Relaxed structures from a DFT study of N on O's site next to interstitial H in ZnO (P63mc)

They can include metastable forms, forms that only their symmetry keeps from distorting, and reference structures, such as a clean host or a free molecule. Many lattices were held, and may come from another functional. Learned potentials proposed many of the starting structures, and made any amorphous part.

A supercell with the defect (1 H, 1 N, 69 O and 70 Zn atoms), relaxed in r2SCAN:
141
Lattice="0 11.2078 -5.2115 8.0885 -8.4059 -5.2115 -8.0885 -8.4059 -5.2115" pbc="T T T"
O -0.014 -9.354 -13.654
O 0.024 -3.754 -13.698
Zn 0.002 -1.888 -13.053
Zn -0.036 -7.497 -12.999
Zn -1.602 -4.668 -13.049
Zn 1.629 -4.681 -13.027
Zn -3.239 -1.871 -13.045
Zn 3.235 -1.837 -13.003
O 0.02 -13.115 -11.06
O 1.604 -10.268 -11.055
O -3.239 -7.483 -11.06
O -1.62 -4.672 -11.07
O -3.244 -1.87 -11.066
O -0.01 -1.874 -11.071
O -1.643 0.939 -11.054
O 1.6 0.934 -11.054
O 4.835 0.933 -11.056
O -1.625 -10.294 -11.043
O -0.02 -7.48 -11.029
O 3.225 -7.477 -11.043
O 1.611 -4.673 -11.049
O 3.225 -1.861 -11.034
O -4.892 0.937 -11.046
Zn 0.093 -15.004 -10.471
Zn -1.602 -12.172 -10.432
Zn 1.611 -12.132 -10.432
Zn -0.015 -9.349 -10.415
Zn -1.637 -6.533 -10.422
Zn 1.605 -6.542 -10.427
Zn -3.237 -3.736 -10.439
Zn -0.006 -3.738 -10.432
Zn 3.23 -3.736 -10.432
Zn -4.859 -0.935 -10.435
Zn -1.627 -0.935 -10.445
Zn 1.598 -0.934 -10.428
Zn 4.848 -0.933 -10.421
Zn -3.264 1.876 -10.429
Zn -0.02 1.87 -10.436
Zn 3.218 1.867 -10.431
Zn 6.451 1.861 -10.429
Zn -6.578 1.792 -10.339
O -1.615 -12.149 -8.453
O 1.614 -12.141 -8.452
O -4.868 -6.529 -8.486
O -6.475 -3.738 -8.455
O -3.239 -3.736 -8.46
O -0.008 -3.739 -8.455
O 3.229 -3.739 -8.451
O -4.86 -0.94 -8.454
O -1.626 -0.936 -8.465
O 1.607 -0.936 -8.451
O -3.253 1.87 -8.451
O -0.012 1.871 -8.457
O 3.228 1.868 -8.454
O 6.464 1.863 -8.451
O -1.621 4.672 -8.457
O 1.621 4.672 -8.461
O 4.864 4.667 -8.461
O -3.258 -9.336 -8.439
O -0.017 -9.344 -8.439
O 3.223 -9.345 -8.446
O -1.636 -6.536 -8.444
O 1.604 -6.541 -8.447
O 4.837 -6.543 -8.446
O 6.46 -3.736 -8.446
O 4.848 -0.934 -8.446
O -6.494 1.837 -8.384
O -4.841 4.694 -8.387
Zn -4.885 -10.274 -7.822
Zn -1.64 -10.279 -7.822
Zn 1.602 -10.276 -7.821
Zn 4.848 -10.266 -7.821
Zn -3.263 -7.458 -7.82
Zn -0.017 -7.471 -7.826
Zn 3.219 -7.476 -7.824
Zn -4.856 -4.677 -7.828
Zn -1.625 -4.666 -7.823
Zn 1.61 -4.67 -7.827
Zn 4.844 -4.674 -7.826
Zn -6.475 -1.873 -7.822
Zn -3.241 -1.871 -7.829
Zn -0.014 -1.871 -7.832
Zn 3.228 -1.87 -7.83
Zn 6.455 -1.874 -7.81
Zn -4.852 0.92 -7.807
Zn -1.631 0.93 -7.841
Zn 1.607 0.935 -7.837
Zn 4.843 0.934 -7.823
Zn -3.223 3.732 -7.81
Zn 0.001 3.744 -7.839
Zn 3.241 3.741 -7.839
Zn -1.622 6.537 -7.825
Zn 1.615 6.537 -7.825
H -5.49 -8.06 -6.207
N -6.335 -7.556 -5.898
O -0.01 -1.872 -5.856
O 3.235 -1.874 -5.853
O -3.237 -1.848 -5.851
O -1.635 0.933 -5.865
O 1.607 0.935 -5.859
O -0.004 3.749 -5.862
O 3.236 3.738 -5.862
O -3.257 -7.451 -5.834
O -0.003 -7.469 -5.846
O 3.245 -7.472 -5.844
O 6.509 -7.479 -5.85
O -1.616 -4.665 -5.844
O 1.62 -4.669 -5.849
O 4.858 -4.68 -5.846
O -4.834 -4.608 -5.849
O -3.241 3.727 -5.834
O -1.641 6.52 -5.847
O 1.612 6.532 -5.846
O -0.053 9.285 -5.848
Zn -0.019 1.878 -5.268
Zn -1.624 -6.537 -5.226
Zn 1.621 -6.538 -5.228
Zn 4.878 -6.55 -5.229
Zn -3.212 -3.704 -5.213
Zn 0.005 -3.736 -5.219
Zn 3.241 -3.741 -5.22
Zn -4.862 -0.939 -5.213
Zn -1.615 -0.927 -5.221
Zn 1.612 -0.94 -5.244
Zn 4.846 -0.942 -5.209
Zn -3.245 1.861 -5.213
Zn 3.231 1.868 -5.244
Zn -1.625 4.659 -5.213
Zn 1.62 4.664 -5.223
Zn -0.02 7.429 -5.21
Zn -4.844 -6.422 -5.134
O 1.599 -0.934 -3.274
O -0.057 1.897 -3.295
O -3.235 -3.728 -3.235
O -0.003 -3.738 -3.241
O 3.232 -3.734 -3.241
O -1.623 -0.933 -3.243
Zn 1.544 0.973 -2.698
Zn -0.002 -1.869 -2.615
Zn -1.633 0.932 -2.618
Zn -0.007 3.745 -2.616
